Relaxed crystal structures

ScAl7N8 (Cm), relaxed in r2SCAN:
{"group": "Cm", "cell": {"a": 10.037, "b": 6.321, "c": 7.426, "beta": 132.42}, "sites": [["Sc", "2a", 0, 0, 0], ["Al", "2a", 0.0914, 0, 0.6677], ["Al", "2a", 0.5068, 0, 0.0055], ["Al", "2a", 0.5827, 0, 0.6645], ["Al", "4b", 0.2544, 0.253, 0.5017], ["Al", "4b", 0.3413, 0.2476, 0.1728], ["N", "2a", 0.2063, 0, 1.0004], ["N", "2a", 0.2828, 0, 0.6683], ["N", "2a", 0.7004, 0, 0.0034], ["N", "2a", 0.762, 0, 0.6476], ["N", "4b", 0.0329, 0.2643, 0.1804], ["N", "4b", 0.4455, 0.2523, 0.5033]]}

InAl7N8 (Cm), relaxed in r2SCAN:
{"group": "Cm", "cell": {"a": 10.17, "b": 6.314, "c": 7.463, "beta": 132.77}, "sites": [["In", "2a", 0, 0, 0], ["Al", "2a", 0.0872, 0, 0.6678], ["Al", "2a", 0.5007, 0, 0.0077], ["Al", "2a", 0.5767, 0, 0.6676], ["Al", "4b", 0.2497, 0.2528, 0.5039], ["Al", "4b", 0.3372, 0.2498, 0.1753], ["N", "2a", 0.2086, 0, 0.0022], ["N", "2a", 0.277, 0, 0.6696], ["N", "2a", 0.6919, 0, 0.0059], ["N", "2a", 0.7505, 0, 0.6437], ["N", "4b", 0.0273, 0.2674, 0.1858], ["N", "4b", 0.4389, 0.2528, 0.5055]]}

Al7BN8 (Cm), relaxed in r2SCAN:
{"group": "Cm", "cell": {"a": 9.765, "b": 6.091, "c": 7.182, "beta": 132.7}, "sites": [["Al", "2a", 0, 0, 0], ["Al", "2a", 0.0951, 0, 0.6771], ["Al", "2a", 0.5158, 0, 0.004], ["Al", "4b", 0.2637, 0.2519, 0.5113], ["Al", "4b", 0.3422, 0.2446, 0.1726], ["B", "2a", 0.5887, 0, 0.6741], ["N", "2a", 0.3235, 0, 0.0039], ["N", "2a", 0.4203, 0, 0.6709], ["N", "2a", 0.7938, 0, 0.9766], ["N", "2a", 0.9055, 0, 0.6749], ["N", "4b", 0.0727, 0.2707, 0.5221], ["N", "4b", 0.1504, 0.2458, 0.1743]]}
